Relaxed structures from a DFT study of an O vacancy near the interface of monoclinic ZrO2(001) on amorphous SiO2

They can include metastable forms and reference structures, such as a clean host or a free molecule. Learned potentials proposed many of the starting structures, and made any amorphous part.

A periodic cell (O177Si39Zr50, charge -2), relaxed in HSE06:
266
Lattice="11.5549 0 0 0.1303 11.6515 0 0 0 26.6745" pbc="T T T"
O 10.618 1.848 0.148
O 0.545 4.132 0.094
O 2.886 8.723 0.122
O 8.015 8.903 0.115
O 3.501 11.436 0.098
O 1.176 6.817 0.222
O 6.255 4.203 0.352
O 2.8 2.317 0.53
O 9.727 5.365 0.539
O 0.589 9.397 0.531
O 7.518 0.283 0.652
Zr 5.759 11.505 0.714
O 5.449 7.107 0.823
Zr 3.53 6.839 1.036
Zr 10.08 9.09 1.014
Zr 0.811 2.262 1.29
Zr 7.848 4.523 1.298
Zr 4.803 3.233 1.445
Zr 9.197 0.804 1.454
Zr 0.139 5.648 1.629
Zr 2.443 10.2 1.591
Zr 6.863 8.052 1.706
O 1.225 0.34 1.809
O 8.403 2.715 1.848
O 3.685 4.934 1.79
O 5.927 9.824 1.905
O 10.729 7.425 2.029
O 5.511 1.471 2.385
O 10.199 10.792 2.425
O 7.796 6.227 2.489
O 0.919 3.828 2.587
O 3.317 8.46 2.598
O 8.698 8.74 2.739
O 10.928 1.762 2.785
O 1.757 6.334 2.802
O 3.911 11.063 2.807
O 6.369 4.039 2.869
O 8.204 0.579 3.317
O 3.574 2.888 3.261
O 10.417 5.178 3.251
O 1.267 9.841 3.285
O 5.942 7.665 3.528
Zr 0.236 0.025 3.716
Zr 7.217 2.328 3.766
Zr 2.658 4.668 3.753
Zr 9.58 7.051 3.761
Zr 4.894 9.45 3.798
Zr 4.009 1.082 4.078
Zr 8.746 10.404 4.139
Zr 10.955 3.402 4.22
Zr 6.378 5.749 4.226
Zr 1.804 8.02 4.169
O 1.964 0.804 4.442
O 8.944 3.065 4.548
O 4.376 5.428 4.508
O 6.726 10.131 4.484
O 11.334 7.63 4.579
O 5.903 1.359 5.065
O 1.324 3.691 5.143
O 8.286 6.006 5.142
O 10.631 10.68 5.068
O 3.671 8.355 5.178
O 11.27 1.5 5.384
O 6.687 3.825 5.429
O 2.106 6.139 5.413
O 9.057 8.469 5.395
O 4.446 10.832 5.379
O 3.623 2.084 5.941
O 1.375 9.075 5.921
O 10.585 4.436 5.986
O 8.355 11.416 5.955
O 6.011 6.656 6.084
Zr 1.613 1.77 6.366
Zr 8.556 4.097 6.419
Zr 3.961 6.393 6.44
Zr 10.954 8.694 6.392
Zr 6.346 11.057 6.357
Zr 9.99 0.436 6.766
Zr 5.351 2.804 6.794
Zr 7.762 7.422 6.839
Zr 3.135 9.751 6.788
Zr 0.798 5.115 6.854
O 6.778 9.208 7.114
O 2.182 11.567 7.073
O 9.078 2.275 7.184
O 4.435 4.589 7.192
O 11.414 6.924 7.244
O 6.242 1.059 7.697
O 10.959 10.371 7.668
O 1.624 3.384 7.765
O 8.648 5.717 7.794
O 4.029 8.036 7.773
O 0.111 1.282 8.002
O 7.091 3.626 8.025
O 2.468 5.963 8.026
O 4.835 10.604 7.974
O 9.44 8.27 8.055
O 2.005 9.416 8.494
O 8.897 0.098 8.554
O 4.317 2.461 8.603
O 11.226 4.775 8.653
O 6.745 7.133 8.723
Zr 1.113 11.217 8.938
Zr 7.979 1.903 8.965
Zr 5.707 8.896 9.012
Zr 3.355 4.268 9.143
Zr 10.31 6.601 9.122
Zr 4.75 0.613 9.345
Zr 0.147 2.948 9.444
Zr 9.454 9.921 9.396
Zr 7.135 5.281 9.488
Zr 2.527 7.63 9.466
O 2.743 0.252 9.71
O 7.458 9.651 9.733
O 9.706 2.44 9.944
O 5.155 5.009 9.858
O 0.482 7.271 9.905
O 11.329 10.241 10.234
O 6.655 0.859 10.298
O 1.994 3.162 10.373
O 4.404 7.935 10.383
O 9.026 5.503 10.493
O 0.481 0.982 10.617
O 7.4 3.312 10.572
O 2.669 5.864 10.59
O 5.224 10.352 10.575
O 9.755 8.021 10.764
O 4.377 1.628 11.138
O 2.103 8.957 11.114
O 9.037 11.018 11.195
O 11.318 3.919 11.277
Zr 2.348 1.184 11.6
Zr 9.289 3.708 11.636
Zr 4.607 5.746 11.687
Zr 0.128 8.341 11.736
Zr 7.116 10.518 11.652
Zr 6.201 2.216 11.851
Zr 3.877 9.484 11.914
Zr 10.834 11.628 11.886
Zr 1.697 4.619 12.026
O 7.514 8.742 12.317
Zr 8.506 7.072 12.402
O 3.083 11.205 12.388
O 5.111 3.802 12.71
O 1.438 7.051 12.683
O 11.091 9.922 12.756
O 7.253 0.657 12.948
O 9.721 1.582 12.931
O 2.591 2.822 12.938
O 7.716 3.055 13.091
O 3.973 7.819 13.105
O 0.703 0.603 13.222
O 9.457 4.921 13.202
O 10.559 7.066 13.178
O 5.53 10.536 13.161
O 3.226 5.459 13.374
Si 4.035 3 13.634
O 4.797 1.507 13.711
Si 8.309 1.68 13.705
O 0.542 4.807 13.664
Si 2.703 6.972 13.663
Si 10.745 5.588 13.941
Si 5.196 11.618 14.301
O 8.162 7.024 14.413
O 1.589 9.871 14.353
Si 0.834 11.336 14.53
O 3.889 3.473 15.135
O 3.968 11.04 15.149
O 2.296 7.452 15.176
O 10.892 11.083 15.157
O 8.19 1.669 15.339
O 6.152 0.183 15.477
O 10.582 5.432 15.567
Si 1.616 8.847 15.619
O 9.065 9.169 15.677
O 1.542 0.364 15.77
Si 8.338 7.707 15.834
O 11.629 8.718 16.08
Si 10.454 9.844 16.107
Si 6.888 1.349 16.291
Si 2.925 11.162 16.349
O 5.978 2.69 16.537
O 6.895 7.902 16.529
Si 4.59 3.551 16.561
O 2.458 9.653 16.765
O 4.75 5.127 16.881
O 9.15 6.901 17.02
Si 10.392 5.875 17.093
O 3.428 0.285 17.613
O 3.504 2.947 17.59
O 0.183 6.597 17.636
O 10.325 10.419 17.603
O 4.656 7.711 17.706
O 7.222 0.739 17.761
Si 6.156 8.342 17.869
Si 4.226 6.169 18.005
O 6.362 9.933 18.006
O 10.151 4.701 18.245
O 2.649 6.076 18.268
Si 3.074 1.645 18.415
O 1.499 1.638 18.751
Si 7.077 11.153 18.791
Si 1.201 6.436 18.863
Si 10.13 10.699 19.159
O 5.003 5.693 19.34
O 6.696 7.718 19.281
O 8.527 10.789 19.448
O 10.779 0.409 19.546
O 3.977 1.693 19.738
Si 10.805 4.41 19.728
O 1.283 7.801 19.709
O 0.628 5.262 19.822
Si 0.383 1.467 19.911
O 11.169 2.873 20.035
O 10.826 9.515 20.029
O 6.009 11.493 19.961
Si 6.17 6.456 20.136
O 7.402 5.46 20.382
O 1.825 10.209 20.523
Si 0.715 9.016 20.578
Si 4.837 0.788 20.745
O 9.821 4.837 20.949
O 1.185 0.991 21.262
O 5.813 1.763 21.573
Si 8.365 5.017 21.597
O 5.503 6.859 21.566
Si 2.215 11.327 21.645
O 3.822 11.634 21.609
O 5.26 4.253 22.096
O 0.556 8.582 22.134
O 7.771 3.606 22.201
Si 6.261 3.031 22.447
Si 5.085 5.758 22.679
O 8.352 6.212 22.718
O 1.746 10.698 23.084
O 3.598 5.888 23.232
Si 0.767 9.435 23.494
O 6.082 5.923 23.938
O 6.08 2.495 23.969
Si 7.493 6.675 24.038
O 10.894 9.94 24.025
O 7.234 8.245 24.298
O 10.229 0.72 24.438
O 11.354 3.008 24.523
O 1.741 4.702 24.458
O 8.392 10.49 24.561
O 3.561 1.474 24.677
Si 3.247 5.213 24.676
O 1.35 8.508 24.677
O 10.831 5.538 24.842
Si 9.911 10.872 24.89
Si 4.839 2.465 24.992
O 4.195 3.937 25.012
Si 0.356 4.39 25.165
Si 11.211 1.626 25.308
O 8.269 6.09 25.328
Si 7.379 9.491 25.36
O 1.157 1.066 25.725
O 3.461 6.247 25.837
Si 9.795 6.27 25.847
O 6.053 10.292 25.776
Si 2.786 1.113 26.065
O 10.232 7.783 26.077
Si 1.387 8.305 26.282
O 5.271 1.876 26.448
O 10.055 10.849 26.5

A periodic cell (O355Si78Zr100, charge +2), relaxed in HSE06:
533
Lattice="11.6852 11.6515 0 -11.4247 11.6515 0 0 0 26.6745" pbc="T T T"
O 0.554 4.124 0.1
O 2.902 8.713 0.122
O -3.523 8.919 0.124
O 8.032 8.919 0.139
O -8.065 11.426 0.112
O 3.495 11.426 0.104
O -0.812 13.506 0.129
O 0.69 15.781 0.075
O 3.033 20.372 0.125
O -0.946 1.851 0.161
O 1.325 18.473 0.229
O 1.197 6.812 0.254
O -5.206 15.839 0.338
O 6.365 15.841 0.35
O 0.607 9.388 0.525
O -8.617 13.957 0.547
O 2.947 13.956 0.539
O 0.736 21.046 0.531
O -1.805 5.35 0.583
Zr -5.788 11.489 0.65
O -3.904 11.934 0.641
O -1.675 17.004 0.567
Zr 5.762 11.5 0.685
O 7.65 11.936 0.667
O -6.074 7.094 0.812
O 5.483 7.102 0.809
Zr 3.564 6.837 1.009
Zr -1.456 9.087 0.999
Zr 3.691 18.488 0.996
Zr -1.326 20.737 1.008
Zr 0.947 13.909 1.248
Zr 0.812 2.258 1.279
Zr -3.718 4.525 1.274
Zr -3.596 16.179 1.252
Zr 9.332 12.45 1.445
Zr -2.219 12.452 1.415
Zr -6.648 14.875 1.416
Zr 4.914 14.878 1.417
Zr 0.152 5.642 1.626
Zr -9.117 10.193 1.582
Zr 2.443 10.192 1.571
Zr 0.283 17.297 1.602
Zr -4.677 8.065 1.684
Zr 6.883 8.059 1.694
O 3.684 4.943 1.823
O -10.205 11.982 1.836
O 1.351 11.978 1.81
O -3.043 14.368 1.828
O 3.808 16.591 1.799
O -5.642 9.823 1.904
O 5.933 9.823 1.927
O 8.519 14.367 1.86
O -0.806 7.428 2.058
O -0.67 19.081 2.057
O -1.347 10.801 2.43
O -5.912 13.14 2.395
O 5.645 13.138 2.399
O -3.749 6.229 2.488
O 10.207 10.796 2.455
O -3.621 17.877 2.474
O 0.922 3.824 2.594
O -8.243 8.459 2.609
O 3.318 8.458 2.61
O 1.057 15.477 2.566
O -2.849 8.742 2.744
O -0.625 1.764 2.801
O 8.71 8.735 2.77
O -7.659 11.059 2.827
O 3.909 11.059 2.812
O -0.492 13.419 2.765
O 1.87 17.984 2.838
O 1.741 6.327 2.863
O -5.058 15.708 2.85
O 6.502 15.707 2.868
O -1.127 5.175 3.282
O 1.267 9.829 3.298
O -3.224 12.223 3.301
O 8.333 12.22 3.334
O -7.87 14.526 3.266
O 3.696 14.535 3.26
O -0.992 16.827 3.257
O 1.388 21.478 3.307
O 5.932 7.649 3.523
O -5.613 7.66 3.521
Zr 2.664 4.659 3.749
Zr -1.967 7.042 3.743
Zr -11.199 11.66 3.708
Zr 0.362 11.665 3.683
Zr -4.221 13.968 3.698
Zr 7.343 13.976 3.729
Zr 2.794 16.315 3.729
Zr -1.828 18.686 3.747
Zr -6.667 9.438 3.774
Zr 4.893 9.439 3.776
Zr -7.418 12.723 4.046
Zr 4.141 12.729 4.043
Zr -2.805 10.405 4.106
Zr 8.752 10.401 4.135
Zr -0.599 3.396 4.197
Zr -5.174 5.756 4.188
Zr 1.798 8.02 4.159
Zr -0.451 15.046 4.159
Zr -5.048 17.4 4.182
Zr 1.924 19.666 4.155
O 2.094 12.452 4.446
O -4.828 10.119 4.49
O 6.734 10.102 4.518
O -9.463 12.441 4.473
O -2.472 14.709 4.516
O 4.505 17.089 4.516
O -2.61 3.064 4.558
O 4.378 5.411 4.554
O -0.216 7.616 4.616
O -0.09 19.261 4.633
O -3.278 5.988 5.147
O -0.927 10.656 5.069
O 10.628 10.654 5.11
O -5.529 12.99 5.057
O 6.031 12.989 5.068
O 1.445 15.33 5.13
O -3.155 17.643 5.12
O 1.311 3.674 5.16
O -7.891 8.334 5.195
O 3.673 8.331 5.202
O -0.295 1.475 5.408
O -2.5 8.451 5.411
O -7.117 10.808 5.391
O 4.438 10.812 5.383
O -0.161 13.135 5.369
O -4.745 15.449 5.398
O 6.808 15.457 5.426
O 2.116 6.121 5.481
O 2.232 17.78 5.451
O -2.36 20.098 5.454
O -3.2 11.419 5.946
O -7.802 13.739 5.947
O 3.754 13.736 5.934
O -0.967 4.428 6.014
O 1.382 9.064 5.954
O 8.356 11.406 5.981
O -0.835 16.095 5.967
O 1.508 20.713 5.96
O -5.544 6.667 6.081
O 6.016 6.666 6.09
Zr 1.613 1.746 6.335
Zr -5.204 11.051 6.321
Zr 6.345 11.056 6.336
Zr 1.743 13.416 6.316
Zr -2.845 15.72 6.321
Zr -2.999 4.087 6.384
Zr 3.978 6.415 6.432
Zr -0.601 8.688 6.383
Zr 4.104 18.063 6.402
Zr -0.458 20.332 6.413
Zr -1.433 12.075 6.717
Zr -6.057 14.418 6.717
Zr 5.49 14.432 6.732
Zr 0.784 5.108 6.826
Zr -3.785 7.412 6.806
Zr -8.416 9.744 6.775
Zr 3.14 9.758 6.764
Zr 10.114 12.065 6.762
Zr 0.899 16.779 6.812
Zr -3.657 19.067 6.807
O -4.758 9.208 7.141
O -9.393 11.539 7.103
O 2.169 11.556 7.078
O 6.79 9.199 7.167
O -2.345 13.91 7.172
O 9.19 13.902 7.192
O 4.546 16.235 7.182
O 4.475 4.6 7.251
O -0.122 6.912 7.287
O -0.019 18.575 7.32
O -0.593 10.382 7.672
O -5.189 12.722 7.682
O 6.373 12.73 7.691
O -2.798 17.353 7.74
O -0.466 22.011 7.744
O 1.697 3.404 7.776
O -2.917 5.721 7.795
O -7.521 8.04 7.806
O 4.021 8.052 7.818
O 1.769 15.076 7.75
O 0.127 1.296 8.028
O -6.712 10.605 7.975
O 4.845 10.605 7.969
O 0.247 12.966 7.992
O -4.317 15.256 7.956
O 7.231 15.307 8.025
O 2.506 5.957 8.119
O -2.098 8.258 8.079
O 2.617 17.63 8.072
O -1.992 19.886 8.175
O 2.01 9.406 8.539
O -2.532 11.737 8.546
O 9.019 11.727 8.588
O -7.093 14.131 8.587
O 4.431 14.116 8.571
O 2.151 21.03 8.55
O -0.306 4.74 8.68
O -4.833 7.102 8.718
O 6.712 7.077 8.745
O -0.222 16.423 8.657
Zr -10.449 11.2 8.946
Zr 1.085 11.244 8.919
Zr -3.405 13.525 8.945
Zr 8.102 13.544 8.941
Zr 3.337 4.216 9.004
Zr -5.806 8.897 8.978
Zr 5.727 8.868 8.975
Zr 3.482 15.904 9.006
Zr -1.242 6.57 9.112
Zr -1.13 18.218 9.182
Zr -6.673 12.263 9.305
Zr 4.838 12.272 9.297
Zr -4.249 16.809 9.268
Zr 0.137 2.917 9.431
Zr -4.393 5.26 9.443
Zr -2.086 9.926 9.384
Zr 9.45 9.92 9.434
Zr 0.283 14.605 9.412
Zr 2.705 19.268 9.449
Zr 2.466 7.684 9.458
O -8.702 11.931 9.698
O 2.841 11.93 9.696
O -4.082 9.624 9.773
O 7.453 9.612 9.794
O -1.857 2.448 9.942
O -1.709 14.133 9.937
O 5.289 16.586 9.901
O 0.529 7.182 9.953
O 0.686 18.833 9.979
O -6.195 16.7 10.058
O -0.22 10.241 10.236
O -4.797 12.524 10.283
O 6.736 12.5 10.286
O 2.154 14.864 10.34
O 1.997 3.192 10.366
O -2.537 5.396 10.407
O -7.09 7.825 10.426
O -2.548 17.078 10.364
O -0.063 21.85 10.36
O 4.426 7.764 10.476
O -6.346 10.332 10.55
O 5.147 10.282 10.548
O -4.067 14.996 10.521
O 0.591 12.675 10.61
O 7.508 14.966 10.561
O 3.02 17.296 10.649
O 0.435 0.967 10.657
O 2.805 5.587 10.726
O -1.783 7.963 10.793
O -1.555 19.636 10.966
O -7.086 13.305 11.096
O 4.473 13.269 11.108
O 2.298 20.606 11.124
O 2.11 8.897 11.153
O -2.513 11.07 11.169
O 9.008 11.051 11.208
O -0.259 3.885 11.33
O -0.081 15.67 11.262
Zr -2.318 3.687 11.626
O -4.785 6.197 11.582
Zr -4.418 10.587 11.644
Zr 7.022 10.632 11.607
Zr -9.08 12.859 11.56
Zr 2.455 12.881 11.579
Zr -2.146 15.415 11.638
Zr 4.456 5.978 11.682
Zr 4.906 17.624 11.658
Zr 0.41 19.969 11.698
Zr 0.077 8.334 11.766
Zr -5.261 13.918 11.798
Zr 6.279 13.894 11.823
Zr -7.624 9.563 11.943
Zr 10.785 11.6 11.937
Zr -0.732 11.665 11.899
Zr 3.844 9.546 11.96
Zr 1.469 4.576 12.148
Zr 1.717 16.289 12.056
O 2.988 11.216 12.347
O -3.983 8.876 12.434
O -8.527 11.222 12.367
Zr -3.109 7.143 12.498
O 7.457 8.947 12.48
O 5.178 15.533 12.537
O -6.441 15.588 12.541
O 1.405 6.921 12.623
O 1.689 18.573 12.558
O -0.492 9.931 12.732
O -0.732 21.355 12.84
O 2.541 2.892 12.931
O -4.199 12.397 12.907
O 7.34 12.352 12.921
O 9.807 13.243 12.905
O -1.752 13.322 12.862
O 2.714 14.577 12.882
O -3.78 14.798 13.046
O -2.179 5.011 13.133
O 3.931 7.75 13.068
O -7.513 7.809 13.053
O -6.054 10.648 13.114
O 5.429 10.657 13.123
O 7.81 14.741 13.07
Zr -2.276 19.914 13.145
O -10.802 12.147 13.247
O 0.804 12.295 13.235
O -1.792 16.442 13.238
O -1.026 7.138 13.275
O 3.508 17.109 13.298
O 3.192 5.444 13.36
O -0.634 18.704 13.479
O -6.62 13.295 13.631
Si -7.411 14.78 13.598
Si 4.156 14.802 13.598
Si 2.911 18.583 13.621
O 0.389 4.817 13.729
Si 2.626 6.947 13.673
O 4.917 13.288 13.658
Si -3.149 13.431 13.676
Si 8.396 13.365 13.7
O 0.783 16.45 13.758
Si -0.962 5.644 14.015
Si -0.624 17.151 14.079
O 1.555 9.901 14.335
Si 5.145 11.745 14.291
Si -6.352 11.752 14.259
O 1.648 21.475 14.305
O -3.412 7.046 14.474
O -3.178 18.665 14.474
Si -10.733 11.307 14.602
Si 0.793 11.371 14.55
O -7.629 11.214 15.047
O 2.221 7.477 15.139
O -0.719 11.102 15.115
O 3.886 11.213 15.106
O -7.479 15.238 15.098
O 4.06 15.239 15.103
O 2.446 19.087 15.091
O 10.881 11.046 15.208
O 8.304 13.344 15.32
O -3.24 13.398 15.299
O -5.278 11.929 15.432
O 6.255 11.9 15.441
O -2.192 20.668 15.443
O -1.134 5.411 15.606
Si 1.586 8.896 15.622
Si 1.813 20.484 15.605
O -2.515 9.205 15.686
O -0.848 16.917 15.671
O -9.905 11.97 15.824
O 1.592 12.021 15.818
Si -3.236 7.754 15.904
Si -3.017 19.266 15.943
O 0.059 8.779 16.108
Si -1.134 9.895 16.126
O 0.317 20.394 16.206
Si -0.922 21.438 16.15
Si -8.567 11.196 16.341
Si 7.002 13.043 16.297
Si -4.522 13.065 16.286
Si 2.894 11.219 16.367
O -5.426 14.407 16.516
O 6.101 14.384 16.516
O -4.689 7.92 16.561
O 7.009 7.939 16.619
Si 4.714 15.248 16.568
Si -6.812 15.261 16.558
O -8.929 9.637 16.653
O 2.505 9.67 16.717
O 4.773 5.175 16.899
O 4.881 16.812 16.914
O -2.396 6.977 17.078
O -2.149 18.539 17.094
Si -1.206 5.89 17.15
Si -0.96 17.432 17.189
O -7.922 14.61 17.52
O 3.61 14.599 17.539
O 0.209 6.545 17.58
O 10.095 10.258 17.606
O -1.251 10.492 17.601
O -7.949 11.961 17.6
O 3.526 11.962 17.637
O 0.422 18.132 17.63
O 4.711 7.743 17.698
O -4.198 12.42 17.729
O 7.349 12.417 17.743
O -6.894 7.73 17.779
Si -5.399 8.376 17.922
Si 6.193 8.381 17.933
Si 4.256 6.213 18.037
O -5.192 9.97 17.995
O 6.398 9.97 18.001
Si 4.408 17.828 18.088
O -1.46 4.74 18.299
O 2.675 6.129 18.265
Si -8.331 13.331 18.397
Si 3.185 13.336 18.436
O -1.255 16.323 18.36
O 2.844 17.707 18.399
O 1.519 1.654 18.704
Si 1.203 6.427 18.846
Si -4.482 11.194 18.785
Si 7.069 11.204 18.809
O 1.616 13.34 18.784
Si 1.373 18.055 18.93
Si -1.435 10.74 19.174
Si 10.085 10.69 19.165
O -4.818 7.771 19.32
O 6.715 7.768 19.345
O 5.035 5.741 19.365
O -3.038 10.835 19.448
O 10.948 12.033 19.368
O 5.253 17.338 19.366
O 8.506 10.87 19.505
O -0.646 12.089 19.56
Si -0.746 4.401 19.75
O 1.224 7.795 19.682
O -7.434 13.408 19.716
O 4.103 13.401 19.744
O 1.37 19.463 19.694
Si 0.378 1.455 19.838
O 0.651 5.229 19.784
Si -0.593 16.057 19.85
O -5.565 11.539 19.931
O 5.97 11.53 19.936
O 0.782 16.914 19.909
O -0.413 2.844 19.974
O -0.745 9.537 20.017
Si 0.518 13.126 19.961
O -0.624 21.184 20.04
Si -5.301 6.49 20.178
Si 6.196 6.489 20.19
O -0.24 14.526 20.16
O -4.05 5.525 20.431
O -3.99 17.152 20.429
O -9.74 10.197 20.508
O 1.821 10.187 20.524
Si 0.69 9.014 20.571
Si 0.823 20.672 20.582
Si -6.603 12.475 20.732
Si 4.947 12.47 20.75
O -1.667 4.814 21.019
O -1.579 16.512 21.047
O -10.286 12.624 21.205
O 1.321 12.616 21.291
Si -3.131 5.006 21.649
O -5.998 6.877 21.599
O 5.519 6.878 21.615
Si -9.363 11.332 21.616
O 3.818 11.637 21.597
O -7.764 11.669 21.568
O -5.626 13.425 21.581
O 5.941 13.416 21.587
Si 2.22 11.298 21.651
Si -3.052 16.674 21.655
O 0.53 8.57 22.126
O -6.155 15.917 22.11
O 5.425 15.914 22.091
O 0.667 20.238 22.137
O 7.926 15.242 22.203
O -3.652 15.253 22.221
Si 6.413 14.683 22.446
Si -5.163 14.685 22.453
Si 5.087 5.762 22.705
Si 5.246 17.412 22.684
O -3.148 6.161 22.811
O -3.077 17.844 22.799
O -9.825 10.715 23.065
O 1.766 10.659 23.092
O 3.591 5.88 23.239
O 3.751 17.532 23.223
Si 0.776 9.404 23.49
Si 0.899 21.094 23.489
O -5.466 5.901 23.969
O -5.351 14.144 23.976
O 6.222 14.158 23.975
O -5.368 17.563 23.991
Si -4.051 6.635 24.087
O -0.638 9.914 24.062
Si -3.954 18.301 24.098
O -0.521 21.581 24.062
O -4.289 8.214 24.322
O 7.235 8.225 24.345
O -1.178 12.359 24.427
O 1.865 16.382 24.44
O -0.208 3.003 24.529
O 1.727 4.709 24.46
O 10.355 12.367 24.452
O -0.063 14.661 24.501
O -3.147 10.485 24.564
O 8.395 10.486 24.581
Si 3.239 5.195 24.67
O 1.358 8.464 24.673
O -7.875 13.103 24.679
O 3.699 13.106 24.672
Si 3.383 16.856 24.654
O 1.499 20.167 24.672
O -0.615 17.183 24.848
O -0.742 5.526 24.866
Si -1.626 10.865 24.886
Si 9.915 10.868 24.902
Si -6.597 14.099 24.98
Si 4.973 14.107 24.979
O -7.258 15.562 25.034
O 4.303 15.568 25.03
Si 0.486 16.046 25.14
Si 0.349 4.384 25.166
Si -0.353 1.627 25.314
Si -4.152 9.475 25.346
Si -0.21 13.283 25.285
O -3.313 6.068 25.422
Si 7.389 9.483 25.37
O -3.188 17.724 25.413
O 3.466 6.22 25.845
O -5.49 10.267 25.763
O 6.058 10.277 25.796
O -10.278 12.731 25.768
O 1.29 12.744 25.75
O 3.604 17.886 25.826
Si -1.766 6.248 25.88
Si -1.638 17.905 25.866
O -1.32 7.76 26.111
Si -8.642 12.756 26.068
Si 2.927 12.758 26.057
O -1.194 19.416 26.109
Si 1.403 8.288 26.274
Si 1.536 19.957 26.269
O -6.166 13.5 26.443
O 5.399 13.508 26.444
O -1.494 10.856 26.508
O 10.057 10.854 26.524
